Relaxed surfaces of CdAlO2 (R-3m)

Miller indices refer to the conventional cell with roughly a = 2.9 Å, c = 18.8 Å. A slab's termination, or an adsorbate's site, needn't be the most stable one. Unless it was free, the lattice is the bulk crystal's, which may come from another functional.

A (0001) slab (4 Al, 4 Cd and 8 O atoms), relaxed in r2SCAN:
16
Lattice="2.8969 0 0 0 5.0177 0 0 0 27.3342" pbc="T T F"
Cd 0 1.533 7.746
O 1.448 2.465 9.341
O 0 0.033 9.417
Al 1.448 0.817 10.437
Al 0 3.368 10.359
O 0 1.699 11.321
O 1.448 4.155 11.301
Cd 0 1.67 13.658
Cd 1.448 4.184 13.676
O 0 1.699 16.033
O 1.448 4.155 16.014
Al 0 0.019 16.897
Al 1.448 2.486 16.975
O 1.448 0.804 17.918
O 0 3.388 17.993
Cd 1.448 4.321 19.589

A (0001) slab (2 Al, 2 Cd and 4 O atoms), relaxed in r2SCAN with the first 3 atoms held:
8
Lattice="2.8969 0 0 -1.4485 2.5088 0 0 0 25.0497" pbc="T T F"
Cd 0 1.673 11.383
O 0 1.673 13.667
Al 0 0 14.621
O 0 0 7.432
Al 1.448 0.836 8.163
O 0 1.673 9.309
O 1.448 0.836 15.566
Cd 1.448 0.836 17.828

A (01-15) slab (14 Al, 14 Cd and 28 O atoms), relaxed in r2SCAN with the first 26 atoms held:
56
Lattice="2.8969 0 0 0 15.4191 0 0 0 29.1344" pbc="T T F"
Cd 1.448 4.988 11.406
Cd 0 12.698 11.406
O 0 1.708 12.274
O 1.448 9.418 12.274
Al 1.448 0.453 12.459
Al 0 8.163 12.459
O 1.448 6.907 12.645
O 0 14.617 12.645
Cd 0 3.627 13.513
Cd 1.448 11.337 13.513
O 1.448 0.347 14.382
O 0 8.057 14.382
Al 1.448 6.802 14.567
Al 0 14.511 14.567
O 0 5.547 14.752
O 1.448 13.256 14.752
Cd 1.448 2.267 15.621
Cd 0 9.976 15.621
O 1.448 6.696 16.49
O 0 14.406 16.49
Al 0 5.441 16.675
Al 1.448 13.151 16.675
O 1.448 4.186 16.86
O 0 11.896 16.86
Cd 0 0.906 17.729
Cd 1.448 8.616 17.729
O 1.448 10.906 7.478
Al 0 9.948 8.013
O 1.448 8.553 8.232
O 0 4.649 8.277
O 0 2.188 8.367
Al 1.448 3.435 8.488
Cd 0 15.292 8.48
Cd 1.448 12.768 8.643
Cd 0 6.782 8.691
O 0 10.268 9.796
O 1.448 3.137 10.272
O 1.448 0.646 10.396
Al 0 1.908 10.444
Al 1.448 9.229 10.369
O 0 7.971 10.584
O 0 5.633 18.55
Al 0 11.696 18.69
O 1.448 12.957 18.738
Al 1.448 4.375 18.766
O 1.448 10.466 18.862
O 0 3.336 19.338
Cd 0 6.822 20.443
Cd 1.448 0.835 20.491
Al 1.448 10.168 20.646
Cd 0 13.731 20.654
O 0 11.415 20.767
O 1.448 5.05 20.903
O 0 8.955 20.858
Al 0 3.655 21.121
O 1.448 2.698 21.656

A (0 1 -1 11) slab (16 Al, 16 Cd and 32 O atoms), relaxed in r2SCAN with the first 24 atoms held:
64
Lattice="5.7939 0 0 1.4485 11.2506 0 0 0 25.935" pbc="T T F"
Cd 1.448 3.045 11.1
Cd 4.345 3.045 11.1
O 2.897 6.412 11.523
O 5.794 6.412 11.523
Al 1.448 7.645 11.822
Al 4.345 7.645 11.822
O 2.897 8.878 12.12
O 5.794 8.878 12.12
Cd 2.897 0.994 12.544
Cd 5.794 0.994 12.544
O 1.448 4.36 12.967
O 4.345 4.36 12.967
Al 2.897 5.593 13.266
Al 5.794 5.593 13.266
O 1.448 6.827 13.565
O 4.345 6.827 13.565
Cd 2.897 10.193 13.988
Cd 5.794 10.193 13.988
O 2.897 2.309 14.412
O 5.794 2.309 14.412
Al 1.448 3.542 14.71
Al 4.345 3.542 14.71
O 2.897 4.775 15.009
O 5.794 4.775 15.009
O 2.893 1.82 6.242
O 5.786 0.504 6.701
O 5.792 3.008 6.816
Al 1.301 1.742 6.884
Al 4.483 1.748 6.89
Cd 4.326 8.533 7.809
Al 5.788 0.016 8.549
O 2.981 10.115 8.513
O 5.694 10.141 8.524
O 1.478 1.341 8.642
O 4.306 1.358 8.649
Cd 5.807 3.94 8.721
Al 2.894 0.219 8.932
Cd 5.906 6.648 9.285
Cd 2.964 5.23 9.707
O 1.413 8.308 10.077
O 4.363 8.34 10.09
Al 2.864 9.583 10.356
Al 5.813 9.631 10.383
O 1.453 10.824 10.446
O 4.334 10.832 10.626
Cd 1.384 7.737 15.516
O 1.487 0.324 15.822
O 4.356 0.329 15.812
Al 2.91 1.548 16.122
Al 5.814 1.506 16.055
O 4.391 2.746 16.509
O 1.412 2.761 16.519
Cd 3.053 5.626 17.043
O 1.468 9.486 16.97
Cd 5.746 4.633 17.257
O 1.085 6.522 17.299
Al 2.911 10.628 17.356
Al 5.86 10.685 17.37
O 4.422 9.564 17.523
Cd 4.891 7.472 17.741
O 2.924 0.742 17.895
O 5.84 0.494 17.992
Cd 1.385 2.316 18.916
Cd 4.275 2.458 18.942

A (10-17) slab (14 Al, 14 Cd and 28 O atoms), relaxed in r2SCAN with the first 22 atoms held:
56
Lattice="5.7939 0 0 -1.4485 8.7305 0 0 0 27.409" pbc="T T F"
Cd 1.448 2.002 11.242
Cd 4.345 2.002 11.242
O 0 5.379 11.572
O 2.897 5.379 11.572
Al 0 7.208 12.173
Al 2.897 7.208 12.173
O 1.448 0.307 12.774
O 4.345 0.307 12.774
Cd 0 3.684 13.103
Cd 2.897 3.684 13.103
O 1.448 7.061 13.433
O 4.345 7.061 13.433
Al 0 0.16 14.034
Al 2.897 0.16 14.034
O 0 1.989 14.635
O 2.897 1.989 14.635
Cd 1.448 5.366 14.965
Cd 4.345 5.366 14.965
O 1.448 0.013 15.294
O 4.345 0.013 15.294
Al 1.448 1.842 15.895
Al 4.345 1.842 15.895
Cd -0.045 5.104 6.963
Cd 3.506 6.712 7.247
O 1.562 3.394 7.404
O 4.586 3.32 7.945
Cd 4.108 0.364 8.342
Al 0.347 2.833 8.562
Al 2.919 3.515 8.57
O 3.057 5.269 9.124
O 0.001 5.954 9.112
O 0.181 1.222 9.293
Cd 0.068 8.19 9.262
O 3.013 1.885 9.523
O 1.176 3.701 9.906
Al 1.427 5.491 10.334
Al 4.375 5.714 10.362
O 1.453 7.367 10.882
O 4.349 7.43 10.914
O 1.519 3.654 16.636
O 4.284 3.65 16.659
Cd -0.062 7.18 16.876
Cd 2.805 7.335 16.868
O 2.903 1.457 17.101
O 0.006 1.685 17.15
Al 0.017 3.526 17.695
Al 2.893 3.033 17.858
O -0.023 5.116 18.746
O 4.288 3.004 19.113
O 1.481 3.051 19.085
Cd -0.143 1.149 19.273
Cd 3.48 7.345 19.684
Al 4.548 4.487 20.03
Al 1.278 4.568 19.996
O 2.934 5.269 20.132
O 0.028 4.505 21.201
